Relaxed surfaces of Zr3Th3CN5 (Cm)

Miller indices refer to the conventional cell with roughly a = 6.0 Å, b = 10.4 Å, c = 6.0 Å, beta = 109.7°. A slab's termination, or an adsorbate's site, needn't be the most stable one. Unless it was free, the lattice is the bulk crystal's, which may come from another functional.

A (131) slab (5 C, 25 N, 15 Th and 15 Zr atoms), relaxed in r2SCAN with the first 12 atoms held:
60
Lattice="7.7938 0 0 3.3057 9.213 0 0 0 25.6483" pbc="T T F"
N 5.165 0.632 12.732
N 3.682 3.677 12.721
N 9.997 6.763 12.699
Zr 2.999 1.439 12.831
Th 6.156 2.998 12.811
Zr 9.302 4.532 12.806
Th 4.661 6.049 12.838
Zr 7.785 7.61 12.829
Th 10.94 9.147 12.831
N 0.828 2.306 12.949
N 7.137 5.374 12.937
C 5.603 8.427 12.92
N 8.153 2.113 7.929
Th 9.175 4.473 7.927
N 6.651 5.139 7.906
Th 7.656 7.516 7.946
N 5.186 8.183 7.851
C 5.271 0.662 8.009
Th 2.851 1.39 7.95
N 3.773 3.756 8.047
N 10.105 6.805 8.045
Zr 5.998 2.904 8.139
Zr 4.508 6.001 8.15
Zr 10.788 9.058 8.149
N 5.915 2.87 10.244
N 4.395 5.955 10.271
N 10.696 9.001 10.272
Zr 5.214 0.635 10.397
N 3.084 1.496 10.45
Th 8.409 2.169 10.437
Zr 3.706 3.716 10.419
C 9.34 4.543 10.416
Th 6.894 5.28 10.434
Zr 10.014 6.765 10.416
Th 5.418 8.34 10.408
N 7.874 7.642 10.454
Th 5.398 0.712 15.232
N 2.943 1.424 15.235
Zr 8.543 2.287 15.244
Th 3.885 3.804 15.23
Zr 7.066 5.317 15.247
Th 10.188 6.866 15.212
Zr 5.574 8.411 15.235
N 9.212 4.514 15.253
N 7.733 7.549 15.252
N 0.103 0.042 15.382
C 6.369 3.101 15.37
N 4.896 6.19 15.39
Zr 6.284 3.055 17.533
Zr 4.779 6.146 17.513
Zr 3.304 9.195 17.508
N 8.513 2.231 17.633
N 7.041 5.321 17.627
N 5.492 8.398 17.625
Th 3.125 1.522 17.699
Th 9.431 4.571 17.745
Th 7.917 7.676 17.74
N 5.584 0.848 17.761
N 4.126 3.884 17.76
C 2.586 6.951 17.757

A (10-1) slab (5 C, 25 N, 15 Th and 15 Zr atoms), relaxed in r2SCAN with the first 12 atoms held:
60
Lattice="7.001 0 0 0 10.2527 0 0 0 25.6451" pbc="T T F"
N 6.933 0 12.701
N 6.927 3.441 12.721
N 6.927 6.812 12.721
Th 1.831 1.722 12.831
Zr 5.326 1.693 12.828
Th 1.854 5.126 12.81
Zr 5.344 5.126 12.804
Th 1.831 8.53 12.831
Zr 5.326 8.56 12.828
C 3.726 0 12.916
N 3.76 3.409 12.944
N 3.76 6.843 12.944
N 3.25 0 7.863
Th 5.177 1.717 7.949
N 3.242 3.483 7.905
Th 5.198 5.126 7.912
N 3.242 6.77 7.905
Th 5.177 8.536 7.949
C 0.03 0 8.005
N 0.046 3.426 8.041
N 0.046 6.826 8.041
Zr 1.662 1.689 8.145
Zr 1.679 5.126 8.14
Zr 1.662 8.564 8.145
N 1.579 5.126 10.242
N 1.553 1.686 10.272
N 1.553 8.567 10.272
Th 3.52 0 10.401
Zr 6.968 0 10.394
N 5.423 1.712 10.449
Th 3.507 3.392 10.429
Zr 6.963 3.431 10.414
C 5.381 5.126 10.407
Zr 6.963 6.822 10.414
Th 3.507 6.861 10.429
N 5.423 8.541 10.449
Th 0.165 0 15.217
Zr 3.696 0 15.239
N 5.256 1.685 15.249
Th 0.156 3.409 15.23
Zr 3.682 3.438 15.244
N 5.268 5.126 15.223
Th 0.156 6.844 15.23
Zr 3.682 6.815 15.244
N 5.256 8.568 15.249
N 2.109 1.71 15.388
C 2.083 5.126 15.363
N 2.109 8.543 15.388
Zr 1.985 1.704 17.514
Zr 1.997 5.126 17.527
Zr 1.985 8.548 17.514
N 3.635 0 17.622
N 3.631 3.444 17.633
N 3.631 6.809 17.633
Th 5.473 1.728 17.74
Th 5.485 5.126 17.698
Th 5.473 8.525 17.74
C 0.379 0 17.761
N 0.401 3.423 17.76
N 0.401 6.83 17.76

A (001) slab (4 C, 20 N, 12 Th and 12 Zr atoms), relaxed in r2SCAN with the first 18 atoms held:
48
Lattice="5.9159 0 0 0 10.2527 0 0 0 27.2043" pbc="T T F"
N 3.957 0 11.955
N 0.979 1.686 11.962
N 3.937 3.441 11.962
N 0.999 5.126 11.955
N 3.937 6.812 11.962
N 0.979 8.567 11.962
Th 1.99 0 13.606
Th 4.918 1.722 13.598
Th 1.96 3.404 13.598
Th 4.948 5.126 13.606
Th 1.96 6.849 13.598
Th 4.918 8.53 13.598
C 5.913 0 15.213
C 2.956 5.126 15.213
N 2.951 1.717 15.257
N 5.909 3.409 15.257
N 5.909 6.843 15.257
N 2.951 8.536 15.257
Th 1.049 2.066 8.099
Th 3.729 6.644 8.102
Th 4.026 10.248 8.054
C 2.035 0.181 9.312
N 4.734 8.426 9.323
N 5.025 1.628 9.393
C 4.84 5.232 9.483
N 1.892 3.332 9.598
N 2.119 6.804 9.559
Zr 0.02 6.818 10.623
Zr 0.097 0.028 10.747
Zr 5.841 3.51 10.736
Zr 2.995 1.708 10.78
Zr 2.921 5.053 10.753
Zr 2.917 8.566 10.755
Zr 4.015 0.082 16.421
Zr 3.908 3.414 16.416
Zr 0.948 5.108 16.422
Zr 3.929 6.881 16.405
Zr 1.037 1.61 16.457
Zr 0.906 8.563 16.537
N 5.01 1.766 17.656
N 4.771 8.61 17.682
N 2.051 10.134 17.676
N 1.852 3.527 17.869
N 4.828 4.843 17.941
N 2.168 6.978 17.918
Th 5.848 3.06 19.123
Th 2.912 5.178 19.132
Th 3.112 8.843 19.076

A (130) slab (8 C, 40 N, 24 Th and 24 Zr atoms), relaxed in r2SCAN with the first 30 atoms held:
96
Lattice="6.1166 0 0 -0.3789 19.6767 0 0 0 27.3154" pbc="T T F"
Zr -0.003 1.799 12.209
Zr 0.945 5.046 12.21
Zr 1.909 8.341 12.182
Zr 2.866 11.637 12.209
Zr 3.814 14.884 12.21
Zr 4.778 18.18 12.182
N 4.31 0.526 12.958
C 5.223 3.818 12.96
N 0.106 7.093 12.972
N 1.062 10.364 12.958
C 1.975 13.657 12.96
N 2.975 16.932 12.972
Th 4.973 9.231 13.644
Th 1.726 19.069 13.644
Th 3.059 2.653 13.671
Th 4.017 5.965 13.667
Th -0.189 12.491 13.671
Th 0.769 15.804 13.667
N 1.829 4.801 14.335
N 4.698 14.639 14.335
N 0.861 1.519 14.363
N 2.785 8.105 14.374
N 3.73 11.358 14.363
N 5.654 17.943 14.374
Zr 5.149 0.268 15.127
Zr -0.003 3.563 15.099
Zr 0.953 6.859 15.126
Zr 1.902 10.106 15.127
Zr 2.866 13.402 15.099
Zr 3.822 16.698 15.126
Th 5.576 9.068 7.712
Th 2.273 18.975 7.733
Th 0.416 12.519 7.777
N 4.785 11.074 8.512
N 5.486 14.289 8.565
N 0.66 17.881 8.632
N 1.779 1.097 8.668
N 3.889 8.047 8.661
N 2.611 4.564 8.86
Zr 1.113 3.257 9.439
Zr 1.961 6.475 9.44
Zr 2.837 9.87 9.417
Zr 4.822 16.318 9.412
Zr 0.001 0.012 9.492
Zr 3.824 13.151 9.499
C 0.944 8.588 9.841
C 3.804 18.425 9.777
N 2.023 11.891 10.017
N 5.327 2.045 10.083
N 0.155 5.284 10.08
N 3.043 15.154 10.087
Th 4.157 4.139 10.515
Th 3.133 0.901 10.735
Th 5.023 7.41 10.694
Th -0.13 10.768 10.737
Th 0.852 14.012 10.663
Th 1.776 17.208 10.685
N 1.887 3.042 11.404
N 2.797 6.3 11.386
N 3.715 9.585 11.392
N 5.638 16.151 11.385
N 0.483 19.395 11.404
N 4.693 12.893 11.455
N 4.308 2.311 15.866
N 5.279 5.582 15.889
C 0.025 8.885 15.914
N 1.005 12.164 15.93
N 2.007 15.451 15.886
C 2.945 18.709 15.938
Th 2.042 1.181 16.626
Th 3.022 4.461 16.608
Th -0.261 14.306 16.612
Th 0.712 17.633 16.64
Th 3.943 7.728 16.654
Th 4.875 11.045 16.828
N 5.982 0.022 17.235
N 2.779 9.869 17.199
N 3.677 13.161 17.235
N 0.884 3.279 17.324
N 1.85 6.617 17.359
N 4.777 16.431 17.524
Zr 5.161 2.07 17.817
Zr 2.872 15.164 17.814
Zr 0.061 5.303 17.882
Zr 0.88 8.653 17.925
Zr 1.776 11.957 17.906
Zr 3.781 18.536 17.945
N 0.293 10.598 18.443
N 3.451 0.917 18.689
N 5.247 7.188 18.683
C 1.093 14.12 18.684
N 1.945 17.051 18.715
C 4.319 4.065 18.879
Th 2.466 2.721 19.559
Th 3.543 6.155 19.622
Th 0.296 16.027 19.613
